Relaxed structures from a DFT study of these cases:
- a 2-atom Ta cluster on monolayer WS2
- a single Ta adatom on monolayer WS2
- a 3-atom Ta cluster on monolayer WS2
- a 4-atom Ta cluster on monolayer WS2
- a 5-atom Ta cluster on monolayer WS2
- a 6-atom Ta cluster on monolayer WS2

They can include metastable forms and reference structures, such as a clean host or a free molecule. Learned potentials proposed many of the starting structures, and made any amorphous part.

A slab (S32Ta5W16, net moment 1 μB), relaxed in r2SCAN+rVV10:
53
Lattice="12.6804 0 0 6.3402 10.9816 0 0 0 21.6" pbc="T T F"
S 1.587 0.916 2.024
S 4.761 0.923 2.005
S 7.936 0.914 1.998
S 11.098 0.931 2.002
S 3.179 3.661 2.005
S 6.329 3.654 2.015
S 9.496 3.654 1.995
S 12.657 3.664 1.982
S 4.76 6.415 1.998
S 7.912 6.397 1.995
S 11.086 6.401 1.967
S 14.278 6.419 1.967
S 6.355 9.145 2.003
S 9.502 9.129 1.983
S 12.698 9.155 1.967
S 15.863 9.159 1.985
W 14.237 2.788 3.533
W 12.687 5.515 3.525
W 15.836 5.51 3.547
W 11.119 8.23 3.525
W 14.274 8.241 3.548
W 9.533 10.936 3.533
W 12.69 10.959 3.546
W 4.747 2.741 3.589
W 7.921 2.739 3.57
W 11.082 2.762 3.568
W 6.332 5.49 3.57
W 9.507 5.489 3.552
W 7.933 8.216 3.568
W 17.43 8.25 3.557
W 15.86 10.97 3.558
W 18.996 10.968 3.553
S 1.612 0.93 5.131
S 7.928 0.899 5.12
S 6.339 3.66 5.136
S 9.495 3.671 5.128
S 4.742 6.416 5.121
S 7.926 6.387 5.128
S 11.107 6.412 5.099
S 14.259 6.419 5.11
S 12.689 9.139 5.11
S 15.852 9.152 5.129
S 4.77 0.889 5.156
S 11.082 0.95 5.202
S 3.155 3.686 5.157
S 12.625 3.742 5.167
S 6.363 9.123 5.201
S 9.553 9.062 5.168
Ta 0.169 0.097 6.727
Ta 14.167 2.615 6.766
Ta 9.349 10.963 6.766
Ta 3.677 2.125 8.021
Ta 1.614 0.93 8.777

A slab (S32Ta5W16, net moment 1 μB), relaxed in PBEsol:
53
Lattice="12.5852 0 0 6.2926 10.8991 0 0 0 21.4378" pbc="T T F"
S 1.607 0.922 1.949
S 10.977 0.928 1.947
S 3.152 3.649 1.947
S 6.292 3.612 1.95
S 7.86 6.327 1.933
S 11.009 6.332 1.937
S 6.258 9.104 1.94
S 4.703 0.89 2.005
S 7.861 0.895 1.991
S 9.431 3.638 1.973
S 12.579 3.629 1.956
S 4.712 6.383 1.965
S 14.152 6.364 1.953
S 9.459 9.102 1.973
S 12.608 9.095 1.96
S 15.743 9.08 1.994
W 12.588 0.047 3.485
W 1.592 2.74 3.516
W 4.704 2.746 3.52
W 7.859 2.726 3.54
W 11.007 2.729 3.535
W 6.282 5.44 3.504
W 12.582 5.445 3.523
W 9.442 5.464 3.529
W 15.717 5.465 3.524
W 11.052 8.136 3.504
W 4.732 8.179 3.546
W 7.849 8.161 3.468
W 14.152 8.157 3.536
W 9.454 0.003 3.553
W 9.402 10.898 3.555
W 12.583 10.875 3.563
S 4.723 0.929 5.145
S 7.87 0.911 5.116
S 11.029 0.912 5.106
S 3.142 3.647 5.101
S 6.286 3.637 5.095
S 9.435 3.649 5.1
S 12.591 3.636 5.09
S 4.734 6.321 5.141
S 11.017 6.349 5.106
S 14.152 6.348 5.106
S 7.812 6.393 5.119
S 12.576 9.057 5.116
S 6.436 9.188 5.109
S 1.513 0.949 5.169
S 9.47 8.88 5.158
S 15.707 9.079 5.16
Ta 9.347 10.741 6.642
Ta 4.947 8.187 6.673
Ta 6.973 9.8 7.333
Ta 7.104 7.071 7.413
Ta 9.203 8.358 7.481

A slab (S32Ta5W16, net moment 1 μB), relaxed in rev-vdW-DF2:
53
Lattice="12.6932 0 0 6.3466 10.9926 0 0 0 21.6218" pbc="T T F"
S 1.617 0.93 1.97
S 4.745 0.897 2.026
S 7.928 0.901 2.014
S 11.074 0.934 1.97
S 6.347 3.643 1.97
S 3.181 3.681 1.964
S 9.511 3.668 1.993
S 12.686 3.661 1.973
S 4.754 6.438 1.984
S 7.927 6.387 1.959
S 11.103 6.391 1.959
S 14.273 6.421 1.971
S 6.318 9.183 1.966
S 9.537 9.176 2.002
S 12.714 9.172 1.984
S 15.878 9.159 2.017
W 12.697 0.047 3.52
W 1.606 2.768 3.54
W 4.745 2.77 3.548
W 6.334 5.485 3.533
W 12.691 5.492 3.549
W 15.851 5.513 3.549
W 7.915 8.232 3.51
W 11.147 8.206 3.54
W 3.135 0 3.583
W 9.535 0.002 3.584
W 7.927 2.748 3.57
W 11.102 2.753 3.562
W 9.525 5.51 3.558
W 4.775 8.248 3.574
W 14.274 8.228 3.565
W 12.69 10.967 3.594
S 11.121 0.925 5.144
S 3.169 3.68 5.136
S 6.339 3.666 5.133
S 9.517 3.679 5.138
S 12.7 3.668 5.125
S 11.116 6.397 5.143
S 14.273 6.401 5.142
S 4.76 0.936 5.184
S 7.937 0.918 5.156
S 1.53 0.964 5.202
S 4.772 6.374 5.176
S 7.879 6.439 5.156
S 9.551 8.959 5.208
S 12.689 9.135 5.158
S 15.847 9.154 5.198
S 6.485 9.269 5.162
Ta 9.415 10.833 6.711
Ta 5.005 8.242 6.75
Ta 7.036 9.866 7.419
Ta 7.174 7.122 7.491
Ta 9.282 8.437 7.562

A slab (S32Ta5W16, net moment 1 μB), relaxed in PBEsol:
53
Lattice="12.5852 0 0 6.2926 10.8991 0 0 0 21.4378" pbc="T T F"
S 12.56 3.635 1.946
S 11.002 6.352 1.933
S 14.172 6.373 1.935
S 9.428 9.06 1.946
S 12.605 9.087 1.935
S 1.576 0.91 2.003
S 4.723 0.915 1.976
S 7.878 0.906 1.968
S 11.018 0.924 1.972
S 3.154 3.633 1.976
S 6.278 3.625 1.983
S 9.425 3.624 1.962
S 4.723 6.369 1.968
S 7.852 6.351 1.962
S 6.309 9.08 1.972
S 15.746 9.091 1.954
W 7.86 2.718 3.541
W 11.002 2.743 3.54
W 14.125 2.777 3.51
W 6.284 5.448 3.541
W 9.437 5.448 3.521
W 12.592 5.472 3.495
W 15.715 5.467 3.522
W 7.876 8.157 3.54
W 11.035 8.169 3.495
W 14.167 8.18 3.521
W 17.3 8.191 3.532
W 9.467 10.844 3.51
W 12.592 10.876 3.522
W 15.744 10.887 3.532
W 18.851 10.884 3.536
W 4.71 2.719 3.564
S 1.605 0.926 5.093
S 4.733 0.882 5.136
S 7.868 0.891 5.097
S 6.293 3.633 5.112
S 9.423 3.645 5.103
S 3.13 3.657 5.136
S 12.523 3.722 5.15
S 7.868 6.338 5.103
S 4.706 6.369 5.097
S 11.024 6.365 5.073
S 14.149 6.369 5.088
S 9.485 8.984 5.15
S 12.591 9.069 5.088
S 15.734 9.084 5.109
S 10.994 0.949 5.182
S 6.319 9.047 5.182
Ta 0.165 0.095 6.69
Ta 14.052 2.602 6.723
Ta 9.28 10.868 6.723
Ta 3.63 2.096 8.038
Ta 1.587 0.915 8.743

A slab (S32Ta5W16, net moment 1 μB), relaxed in rev-vdW-DF2:
53
Lattice="12.6932 0 0 6.3466 10.9926 0 0 0 21.6218" pbc="T T F"
S 1.59 0.918 2.022
S 4.765 0.922 1.995
S 7.945 0.914 1.989
S 11.112 0.931 1.994
S 3.181 3.666 1.995
S 6.333 3.657 2.005
S 9.507 3.657 1.986
S 12.667 3.669 1.969
S 4.764 6.424 1.989
S 7.92 6.405 1.986
S 11.097 6.407 1.958
S 14.292 6.426 1.957
S 9.511 9.136 1.969
S 6.363 9.158 1.994
S 12.711 9.164 1.957
S 15.88 9.168 1.975
W 14.246 2.8 3.538
W 12.7 5.519 3.529
W 11.129 8.239 3.529
W 9.547 10.937 3.538
W 4.749 2.742 3.59
W 7.928 2.741 3.573
W 11.097 2.766 3.571
W 6.337 5.495 3.573
W 9.518 5.495 3.555
W 15.85 5.516 3.551
W 7.944 8.227 3.571
W 14.288 8.249 3.551
W 17.448 8.261 3.561
W 12.702 10.969 3.551
W 15.878 10.98 3.561
W 19.016 10.979 3.564
S 1.622 0.936 5.141
S 7.936 0.899 5.137
S 9.504 3.674 5.144
S 4.746 6.423 5.137
S 7.934 6.394 5.144
S 11.118 6.419 5.115
S 14.273 6.426 5.127
S 12.701 9.148 5.127
S 15.868 9.161 5.147
S 4.772 0.888 5.167
S 11.089 0.955 5.22
S 3.155 3.689 5.167
S 6.344 3.663 5.151
S 12.634 3.75 5.189
S 6.372 9.126 5.22
S 9.565 9.066 5.189
Ta 0.17 0.098 6.756
Ta 14.171 2.615 6.801
Ta 9.35 10.964 6.8
Ta 3.651 2.107 8.129
Ta 1.586 0.915 8.827

A slab (S32Ta6W16, net moment 4 μB), relaxed in r2SCAN+rVV10:
54
Lattice="12.6804 0 0 6.3402 10.9816 0 0 0 21.6" pbc="T T F"
S 1.563 0.919 2.016
S 4.723 0.926 1.967
S 7.956 0.919 1.981
S 11.074 0.91 2.034
S 6.339 3.639 1.965
S 12.672 3.649 2.003
S 3.156 3.667 2.032
S 9.524 3.675 1.988
S 4.728 6.385 2.018
S 7.942 6.418 1.975
S 11.091 6.417 1.986
S 14.274 6.377 2.011
S 12.674 9.148 1.972
S 6.374 9.178 1.977
S 9.522 9.153 2.005
S 15.88 9.182 1.97
W 6.331 0.018 3.498
W 7.942 2.76 3.536
W 6.373 5.47 3.519
W 4.782 8.267 3.522
W 14.305 8.254 3.496
W 3.165 0.004 3.56
W 4.772 2.735 3.554
W 14.24 2.743 3.579
W 11.077 2.76 3.568
W 9.513 5.504 3.557
W 12.64 5.49 3.557
W 15.833 5.478 3.6
W 7.929 8.236 3.556
W 11.104 8.226 3.569
W 15.822 10.958 3.573
W 19.009 10.965 3.581
S 1.579 0.904 5.134
S 4.767 0.899 5.104
S 6.354 3.668 5.111
S 9.498 3.672 5.126
S 12.662 3.672 5.141
S 7.917 6.405 5.12
S 11.09 6.417 5.141
S 4.875 6.452 5.133
S 6.344 9.136 5.133
S 9.519 9.152 5.123
S 12.751 9.189 5.103
S 7.834 0.942 5.159
S 11.075 0.92 5.176
S 3.178 3.59 5.158
S 14.136 6.501 5.165
S 15.907 8.967 5.242
Ta 3.164 5.474 6.73
Ta 15.648 10.807 6.721
Ta 5.322 6.566 7.415
Ta 13.548 9.491 7.423
Ta 13.809 6.969 7.547
Ta 16.011 8.273 7.574

A slab (S32Ta6W16, net moment 2 μB), relaxed in r2SCAN+rVV10:
54
Lattice="12.6804 0 0 6.3402 10.9816 0 0 0 21.6" pbc="T T F"
S 4.772 0.92 1.949
S 3.191 3.692 1.933
S 1.574 0.911 1.956
S 7.907 0.916 1.977
S 11.073 0.925 2.009
S 6.36 3.671 1.983
S 9.534 3.662 2.041
S 4.763 6.419 1.995
S 7.937 6.384 1.97
S 11.108 6.401 2.029
S 14.25 6.398 2.009
S 9.523 9.117 1.974
S 12.67 9.136 2.002
S 15.837 9.127 1.981
S 6.331 9.184 2.031
S 12.626 3.671 2.05
W 12.681 0.057 3.546
W 1.612 2.765 3.478
W 4.752 2.754 3.514
W 3.172 5.491 3.546
W 7.929 8.197 3.528
W 15.804 10.945 3.541
W 9.526 10.97 3.49
W 12.668 10.978 3.548
W 7.92 2.724 3.554
W 11.09 2.711 3.604
W 6.356 5.501 3.553
W 9.51 5.523 3.578
W 12.685 5.504 3.613
W 11.092 8.228 3.579
W 14.259 8.23 3.567
W 17.421 8.242 3.568
S 4.726 0.928 5.09
S 7.901 0.903 5.117
S 1.738 1.008 5.078
S 3.172 3.644 5.086
S 6.326 3.657 5.096
S 9.479 3.685 5.145
S 4.76 6.405 5.12
S 7.91 6.426 5.144
S 14.288 6.414 5.145
S 15.839 9.137 5.131
S 9.456 9.176 5.145
S 12.674 9.159 5.128
S 10.979 0.806 5.182
S 11.091 6.414 5.167
S 6.379 9.076 5.188
S 12.822 3.704 5.335
Ta 12.741 0.277 6.75
Ta 11.133 2.599 6.682
Ta 2.512 1.293 7.277
Ta 6.549 8.73 7.519
Ta 13.372 3.014 7.588
Ta 8.697 9.744 7.563

A slab (S32Ta6W16, net moment 4 μB), relaxed in r2SCAN+rVV10:
54
Lattice="12.6804 0 0 6.3402 10.9816 0 0 0 21.6" pbc="T T F"
S 11.146 0.9 1.915
S 9.537 3.684 1.924
S 15.837 9.103 1.935
S 1.609 0.909 2.001
S 4.745 0.919 2.035
S 7.893 0.918 1.973
S 3.178 3.652 1.997
S 6.294 3.685 1.953
S 12.71 3.676 1.981
S 4.76 6.406 2.001
S 11.084 6.435 2
S 14.241 6.427 1.992
S 6.38 9.132 2.004
S 9.503 9.136 2.034
S 12.658 9.164 2.038
S 7.877 6.402 2.068
W 15.906 10.943 3.448
W 11.105 2.719 3.49
W 7.924 2.833 3.471
W 9.509 5.48 3.536
W 15.824 5.494 3.537
W 17.437 8.265 3.535
W 6.352 10.977 3.543
W 6.318 0.009 3.575
W 1.593 2.738 3.564
W 4.791 2.76 3.585
W 6.294 5.429 3.574
W 12.663 5.504 3.556
W 7.939 8.234 3.62
W 11.076 8.243 3.6
W 14.27 8.258 3.569
W 9.496 10.963 3.59
S 8.099 1.005 5.035
S 1.567 0.919 5.134
S 11.077 0.908 5.078
S 9.533 3.644 5.054
S 3.17 3.682 5.127
S 12.656 3.651 5.097
S 4.672 6.45 5.098
S 11.072 6.384 5.133
S 14.25 6.411 5.116
S 6.328 9.162 5.134
S 15.861 9.192 5.108
S 4.717 0.954 5.187
S 9.509 9.151 5.189
S 12.694 9.173 5.207
S 6.386 3.446 5.328
S 7.934 6.368 5.329
Ta 6.554 0.307 6.721
Ta 6.105 5.339 6.688
Ta 8.994 0.955 7.191
Ta 9.75 3.327 7.475
Ta 8.376 5.412 7.596
Ta 7.118 2.924 7.676

A slab (S32Ta6W16), relaxed in r2SCAN+rVV10:
54
Lattice="12.6804 0 0 6.3402 10.9816 0 0 0 21.6" pbc="T T F"
S 1.565 0.916 2.015
S 4.73 0.924 1.972
S 7.948 0.92 1.978
S 11.073 0.909 2.029
S 6.341 3.637 1.964
S 12.676 3.646 1.996
S 3.161 3.666 2.035
S 9.521 3.674 1.984
S 4.725 6.384 2.024
S 7.943 6.419 1.971
S 11.086 6.421 1.979
S 14.281 6.388 2.014
S 6.367 9.173 1.98
S 9.522 9.155 2.004
S 12.671 9.153 1.975
S 15.882 9.178 1.958
W 6.336 0.017 3.511
W 7.945 2.759 3.536
W 6.378 5.47 3.518
W 12.635 5.496 3.545
W 4.774 8.268 3.533
W 14.305 8.273 3.502
W 3.167 0.003 3.564
W 4.775 2.734 3.557
W 14.244 2.742 3.579
W 11.078 2.765 3.561
W 9.513 5.505 3.555
W 15.831 5.478 3.606
W 7.929 8.236 3.556
W 11.102 8.224 3.568
W 15.815 10.947 3.556
W 6.329 10.962 3.579
S 1.576 0.903 5.135
S 4.765 0.9 5.111
S 6.359 3.665 5.109
S 9.502 3.673 5.125
S 12.661 3.676 5.135
S 4.879 6.443 5.127
S 7.92 6.407 5.121
S 11.091 6.415 5.142
S 14.13 6.505 5.146
S 6.346 9.137 5.139
S 9.518 9.15 5.125
S 12.737 9.189 5.128
S 7.848 0.94 5.167
S 11.071 0.919 5.166
S 3.179 3.59 5.159
S 15.904 8.96 5.257
Ta 15.821 5.489 6.749
Ta 15.675 10.804 6.706
Ta 5.306 6.542 7.422
Ta 13.574 9.439 7.443
Ta 13.747 6.903 7.517
Ta 15.973 8.27 7.593

A slab (S32Ta6W16, net moment 2 μB), relaxed in r2SCAN+rVV10:
54
Lattice="12.6804 0 0 6.3402 10.9816 0 0 0 21.6" pbc="T T F"
S 1.597 0.924 1.98
S 4.744 0.924 1.981
S 7.917 0.91 2.001
S 11.104 0.91 1.999
S 3.17 3.661 2.007
S 6.33 3.666 2.005
S 9.51 3.671 2
S 12.69 3.666 2.005
S 4.755 6.406 2.008
S 7.912 6.411 1.981
S 11.108 6.411 1.981
S 14.266 6.406 2.007
S 6.338 9.137 1.981
S 12.682 9.138 1.981
S 15.851 9.14 2.005
S 9.51 9.151 1.989
W 7.921 2.749 3.539
W 11.1 2.748 3.538
W 9.511 5.518 3.539
W 6.364 10.968 3.538
W 12.657 10.968 3.539
W 15.851 10.976 3.539
W 3.17 0.001 3.554
W 1.588 2.729 3.561
W 4.752 2.73 3.562
W 3.17 5.49 3.573
W 6.352 5.501 3.562
W 12.668 5.501 3.562
W 4.77 8.241 3.562
W 7.925 8.236 3.554
W 11.096 8.236 3.554
W 14.251 8.241 3.562
S 1.587 0.902 5.125
S 4.753 0.902 5.125
S 3.17 3.651 5.126
S 4.763 6.41 5.126
S 7.936 6.414 5.125
S 11.085 6.414 5.125
S 14.257 6.41 5.126
S 6.353 9.156 5.125
S 9.51 9.151 5.114
S 12.668 9.156 5.125
S 7.867 0.882 5.18
S 11.154 0.882 5.178
S 6.328 3.667 5.157
S 9.511 3.728 5.179
S 12.691 3.667 5.156
S 15.851 9.138 5.157
Ta 9.512 0.142 6.796
Ta 8.047 2.676 6.796
Ta 10.973 2.675 6.796
Ta 8.214 1.082 8.887
Ta 10.804 1.082 8.889
Ta 9.509 3.325 8.888

A slab (S32Ta6W16), relaxed in r2SCAN+rVV10:
54
Lattice="12.6804 0 0 6.3402 10.9816 0 0 0 21.6" pbc="T T F"
S 1.585 0.948 1.935
S 4.743 0.939 1.928
S 7.885 0.926 1.923
S 11.037 0.967 1.897
S 4.711 6.365 1.94
S 6.32 9.065 1.867
S 9.489 9.137 1.946
S 15.794 9.141 1.91
S 3.112 3.632 2.009
S 6.305 3.662 1.955
S 9.481 3.677 1.956
S 12.68 3.656 2.013
S 7.912 6.392 1.961
S 11.069 6.401 1.975
S 14.228 6.396 1.959
S 12.639 9.137 1.951
W 6.315 10.927 3.358
W 3.142 0.009 3.473
W 6.314 -0.001 3.493
W 4.737 2.73 3.522
W 7.898 2.745 3.51
W 11.056 2.758 3.515
W 6.312 5.49 3.519
W 9.49 5.489 3.539
W 12.659 5.513 3.542
W 15.804 5.499 3.529
W 7.897 8.245 3.49
W 11.059 8.231 3.523
W 14.232 8.235 3.512
W 17.384 8.222 3.456
W 15.809 10.977 3.461
W 1.548 2.683 3.601
S 4.726 0.902 5.047
S 11.145 0.874 4.975
S 6.28 9.159 5.028
S 15.833 9.166 5.046
S 7.91 0.904 5.055
S 9.47 3.646 5.094
S 3.167 3.671 5.115
S 6.322 3.659 5.078
S 12.647 3.67 5.13
S 4.726 6.427 5.065
S 7.893 6.429 5.076
S 11.06 6.421 5.108
S 14.239 6.427 5.1
S 9.447 9.222 5.144
S 12.649 9.162 5.071
Ta 1.373 0.361 5.734
Ta 14.162 2.67 6.769
Ta 11.9 1.518 7.259
Ta 5.967 9.946 7.407
Ta 8.536 9.606 7.64
S 2.973 0.98 7.697
Ta 0.968 0.519 8.944

A slab (S32Ta6W16), relaxed in PBEsol:
54
Lattice="12.5852 0 0 6.2926 10.8991 0 0 0 21.4378" pbc="T T F"
S 4.695 0.915 1.937
S 6.297 3.6 1.929
S 7.886 6.368 1.934
S 11 6.367 1.941
S 6.32 9.109 1.941
S 12.572 9.082 1.939
S 15.756 9.125 1.929
S 1.551 0.91 1.982
S 7.9 0.902 1.958
S 10.987 0.9 2.004
S 3.14 3.646 2.01
S 9.448 3.645 1.956
S 12.582 3.624 1.967
S 4.681 6.334 1.993
S 14.178 6.339 1.988
S 9.448 9.085 1.966
W 3.144 0.001 3.531
W 6.286 0.01 3.485
W 4.747 2.711 3.529
W 7.883 2.732 3.514
W 10.999 2.745 3.536
W 6.329 5.422 3.483
W 9.442 5.464 3.529
W 12.539 5.462 3.52
W 7.865 8.172 3.521
W 11.016 8.154 3.531
W 14.191 8.21 3.478
W 17.318 8.212 3.495
W 14.135 2.723 3.551
W 15.71 5.442 3.594
W 6.282 10.882 3.554
W 15.71 10.866 3.555
S 1.57 0.894 5.111
S 4.73 0.887 5.087
S 3.159 3.555 5.131
S 6.31 3.642 5.091
S 9.43 3.644 5.103
S 12.57 3.655 5.113
S 4.853 6.408 5.087
S 7.851 6.36 5.096
S 11.008 6.372 5.123
S 14.019 6.469 5.14
S 6.293 9.06 5.118
S 9.444 9.076 5.093
S 12.634 9.114 5.111
S 7.782 0.923 5.151
S 11.009 0.93 5.15
S 15.784 8.899 5.225
Ta 3.163 5.462 6.691
Ta 15.581 10.751 6.683
Ta 5.308 6.518 7.361
Ta 13.479 9.447 7.372
Ta 13.71 6.928 7.508
Ta 15.901 8.221 7.564

A slab (S32Ta6W16, net moment 2 μB), relaxed in rev-vdW-DF2:
54
Lattice="12.6932 0 0 6.3466 10.9926 0 0 0 21.6218" pbc="T T F"
S 1.562 0.916 2.002
S 4.736 0.922 1.957
S 7.963 0.911 1.976
S 11.082 0.911 2.021
S 6.352 3.638 1.953
S 3.167 3.673 2.029
S 9.531 3.678 1.97
S 12.691 3.656 1.987
S 4.726 6.388 2.021
S 7.949 6.425 1.957
S 11.098 6.429 1.962
S 14.301 6.394 2.008
S 6.366 9.182 1.971
S 9.526 9.164 1.988
S 12.684 9.159 1.962
S 15.893 9.195 1.961
W 6.34 0.011 3.513
W 7.956 2.759 3.538
W 6.386 5.471 3.521
W 12.647 5.511 3.548
W 14.312 8.275 3.514
W 17.464 8.272 3.542
W 3.169 0.002 3.561
W 4.787 2.733 3.557
W 14.258 2.744 3.579
W 11.091 2.771 3.561
W 9.524 5.511 3.553
W 15.846 5.482 3.621
W 7.933 8.243 3.554
W 11.108 8.233 3.563
W 15.843 10.964 3.579
W 19.025 10.976 3.583
S 1.579 0.902 5.15
S 4.769 0.898 5.125
S 6.367 3.666 5.126
S 9.514 3.679 5.138
S 12.676 3.684 5.146
S 4.891 6.448 5.148
S 7.931 6.413 5.133
S 9.523 9.159 5.136
S 12.748 9.198 5.144
S 7.849 0.939 5.186
S 11.094 0.936 5.192
S 3.186 3.581 5.17
S 11.098 6.427 5.156
S 14.144 6.511 5.174
S 6.351 9.148 5.156
S 15.917 8.977 5.278
Ta 15.697 10.832 6.737
Ta 3.168 5.485 6.774
Ta 5.304 6.553 7.46
Ta 13.585 9.506 7.467
Ta 13.8 6.944 7.565
Ta 15.99 8.282 7.639

A slab (S32Ta6W16, net moment 2 μB), relaxed in PBEsol:
54
Lattice="12.5852 0 0 6.2926 10.8991 0 0 0 21.4378" pbc="T T F"
S 1.585 0.917 1.95
S 4.708 0.917 1.95
S 7.852 6.364 1.95
S 11.026 6.364 1.95
S 6.291 9.068 1.95
S 12.587 9.068 1.95
S 7.859 0.904 1.971
S 11.019 0.904 1.971
S 3.146 3.633 1.975
S 6.281 3.64 1.971
S 9.439 3.641 1.971
S 12.597 3.639 1.971
S 4.719 6.358 1.975
S 14.158 6.358 1.975
S 9.439 9.082 1.961
S 15.732 9.069 1.971
W 3.146 0.002 3.529
W 1.575 2.711 3.535
W 4.717 2.711 3.535
W 7.854 2.732 3.514
W 11.024 2.732 3.514
W 3.146 5.449 3.546
W 6.304 5.458 3.535
W 9.439 5.475 3.513
W 12.574 5.458 3.535
W 4.733 8.18 3.535
W 7.864 8.173 3.529
W 11.014 8.173 3.529
W 14.145 8.18 3.535
W 6.315 10.886 3.513
W 12.563 10.886 3.513
W 15.732 10.886 3.515
S 1.573 0.896 5.104
S 4.72 0.896 5.104
S 7.808 0.875 5.145
S 11.07 0.875 5.146
S 3.146 3.624 5.102
S 6.274 3.644 5.137
S 12.603 3.644 5.138
S 9.439 3.7 5.145
S 4.728 6.362 5.103
S 7.876 6.363 5.104
S 11.001 6.363 5.104
S 14.15 6.362 5.103
S 6.303 9.089 5.104
S 9.439 9.082 5.093
S 12.575 9.089 5.104
S 15.731 9.061 5.138
Ta 9.439 0.126 6.756
Ta 7.975 2.662 6.755
Ta 10.903 2.662 6.756
Ta 8.145 1.07 8.84
Ta 10.731 1.07 8.84
Ta 9.438 3.31 8.84

A slab (S32Ta6W16, net moment 2 μB), relaxed in rev-vdW-DF2:
54
Lattice="12.6932 0 0 6.3466 10.9926 0 0 0 21.6218" pbc="T T F"
S 1.598 0.924 1.972
S 4.749 0.924 1.972
S 7.925 0.911 1.991
S 11.115 0.911 1.991
S 3.173 3.664 1.998
S 6.334 3.672 1.992
S 9.52 3.674 1.991
S 12.706 3.672 1.992
S 4.76 6.412 1.999
S 7.921 6.418 1.972
S 11.119 6.418 1.972
S 14.28 6.412 1.999
S 6.345 9.147 1.972
S 12.695 9.147 1.972
S 15.867 9.145 1.992
S 9.52 9.16 1.982
W 7.921 2.755 3.541
W 11.119 2.755 3.54
W 9.52 5.523 3.544
W 6.37 10.979 3.544
W 12.67 10.979 3.544
W 15.867 10.979 3.541
W 3.173 0.002 3.559
W 1.589 2.733 3.566
W 4.758 2.733 3.565
W 3.173 5.496 3.577
W 6.358 5.505 3.566
W 12.682 5.506 3.566
W 4.774 8.25 3.566
W 7.932 8.243 3.559
W 11.108 8.244 3.559
W 14.266 8.25 3.566
S 1.588 0.904 5.144
S 4.758 0.904 5.143
S 3.173 3.654 5.143
S 4.768 6.417 5.143
S 7.943 6.42 5.144
S 11.096 6.42 5.144
S 14.272 6.417 5.143
S 6.358 9.165 5.144
S 9.52 9.161 5.132
S 12.682 9.165 5.143
S 7.88 0.885 5.184
S 11.16 0.885 5.184
S 6.329 3.674 5.177
S 9.52 3.726 5.184
S 12.71 3.674 5.177
S 15.866 9.141 5.177
Ta 9.52 0.134 6.824
Ta 8.049 2.682 6.824
Ta 10.991 2.682 6.823
Ta 8.215 1.079 8.913
Ta 10.826 1.078 8.912
Ta 9.52 3.34 8.913
